Relaxed structures from a DFT study of anatase TiO2 with 2 Er for Ti and 1 O vacancy in 8 formula units; lowest arrangement found, stress-free

They can include metastable forms, forms that only their symmetry keeps from distorting, and reference structures, such as a clean host or a free molecule. Many lattices were held, and may come from another functional. Learned potentials proposed many of the starting structures, and made any amorphous part.

A crystal, started in the anatase structure (2 Er, 15 O and 6 Ti atoms), loosely relaxed in PBEsol with the lattice free:
23
Lattice="3.712 3.923 0.5064 3.4738 -3.6821 -0.3839 -0.1529 -1.1385 -10.6322" pbc="T T T"
O 3.097 -3.01 -10.296
O 3.047 0.835 -9.931
O 3.861 -1.179 -8.776
O 4.06 2.419 -8.384
Er 3.528 -3.304 -8.123
Ti 3.623 0.586 -8.098
O 2.155 0.649 -7.102
O 5.123 0.358 -6.849
O 3.222 -2.044 -6.205
Er 5.294 -1.661 -5.752
O 3.952 2.602 -5.593
Ti 5.29 1.523 -5.124
O 4.988 -0.13 -4.259
O 1.77 -1.979 -3.615
O 1.941 0.849 -3.598
Ti 1.806 -0.431 -2.498
Ti 5.338 0.195 -2.435
O 3.649 -0.552 -1.925
O 3.561 3.364 -1.623
O 1.672 0.218 -0.638
O 5.25 0.644 -0.527
Ti 3.495 0.032 0.034
Ti 7.083 0.238 0.106

A crystal, started in the anatase structure (2 Er, 15 O and 6 Ti atoms), loosely relaxed in PBEsol with the lattice free:
23
Lattice="3.908 3.7363 0.6302 3.6676 -3.481 0.4354 -1.307 -0.2561 -10.7493" pbc="T T T"
O 2.002 -1.775 -9.704
O 2.452 1.828 -9.568
O -0.733 -0.079 -8.756
O 2.929 -0.131 -8.082
Ti 2.35 -1.875 -7.772
Ti 2.966 1.765 -7.704
O 4.493 1.813 -6.59
O 1.693 1.914 -6.517
O 2.738 -2.163 -5.93
Ti 4.112 -1.876 -4.74
O 1.122 0.133 -4.413
Er 4.638 1.782 -4.303
O 4.042 -0.255 -3.981
O 2.231 -2.203 -3.244
O 2.824 2.047 -3.01
Er 2.368 -0.025 -2.457
O 0.288 -0.269 -1.835
Ti 6.109 0.03 -1.542
O 4.234 -0.313 -1.266
O 2.059 0.533 -0.248
Ti 3.716 -3.326 0.395
O 5.805 0.459 0.377
Ti 3.758 0.229 0.467

A crystal, started in the anatase structure (2 Er, 15 O and 6 Ti atoms), relaxed in PBEsol with the lattice free:
23
Lattice="3.5455 3.7407 -0.1145 3.6858 -3.8771 0.2324 -0.1631 0.4118 -10.497" pbc="T T T"
Ti 3.436 0.611 -10.397
Ti 3.492 -3.145 -10.203
O 3.198 2.636 -10.039
O 3.215 -1.141 -9.834
O 4.102 0.903 -8.635
O 3.953 -3.102 -8.38
Ti 3.668 2.696 -8.136
Er 3.748 -1.027 -7.607
O 2.169 2.523 -7.175
O 1.624 -0.825 -6.824
O 3.904 0.588 -5.934
O 3.49 -2.405 -5.81
Er 1.81 1.008 -5.498
Ti 5.351 1.468 -5.318
O 1.55 -0.766 -4.159
O 5.575 0.425 -3.744
O 1.807 1.59 -3.288
Ti 1.775 -0.035 -2.423
Ti 5.429 -0.546 -2.32
O 3.508 -0.534 -1.962
O 3.586 3.248 -1.996
O 5.371 0.331 -0.578
O 1.761 0.551 -0.539

A crystal, started in the anatase structure (2 Er, 15 O and 6 Ti atoms), relaxed in r2SCAN+rVV10 with the lattice free:
23
Lattice="3.5059 3.688 -0.0181 3.6126 -3.7857 0.2455 -0.3183 0.2819 -10.5812" pbc="T T T"
Ti 3.142 0.612 -10.419
Ti 3.191 -3.108 -10.285
O 2.79 2.573 -9.923
O 2.848 -1.118 -9.813
O 0.316 0.716 -8.777
O 4.009 0.866 -8.701
Ti 3.593 2.626 -8.111
Er 3.659 -1.055 -7.656
O 2.128 2.446 -7.118
O 1.552 -0.883 -6.848
O 3.379 -2.479 -5.894
O 3.806 0.467 -5.906
Er 1.737 0.946 -5.465
Ti 5.223 1.356 -5.27
O 1.415 -0.859 -4.168
O 5.482 0.311 -3.677
O 1.769 1.453 -3.282
Ti 1.689 -0.176 -2.415
Ti 5.295 -0.62 -2.233
O 3.378 -0.682 -1.883
O 3.487 3.045 -1.811
O 5.188 0.47 -0.591
O 1.644 0.699 -0.637

A crystal, started in the anatase structure (2 Er, 15 O and 6 Ti atoms), relaxed in LDA with the lattice free:
23
Lattice="3.5047 3.6649 -0.0451 3.6011 -3.754 0.2393 -0.2709 0.3141 -10.4496" pbc="T T T"
Ti 3.208 0.627 -10.32
Ti 3.245 -3.052 -10.159
O 2.882 2.557 -9.852
O 2.925 -1.107 -9.713
O 0.323 0.716 -8.642
O 4.038 0.871 -8.601
Ti 3.593 2.612 -8.03
Er 3.65 -1.028 -7.568
O 2.118 2.437 -7.059
O 1.562 -0.857 -6.756
O 3.8 0.502 -5.873
O 3.384 -2.445 -5.83
Er 1.747 0.959 -5.411
Ti 5.227 1.382 -5.258
O 1.459 -0.826 -4.114
O 5.467 0.343 -3.678
O 1.767 1.476 -3.244
Ti 1.706 -0.136 -2.382
Ti 5.304 -0.57 -2.229
O 3.404 -0.609 -1.85
O 3.502 3.07 -1.836
O 5.215 0.471 -0.586
O 1.664 0.669 -0.601
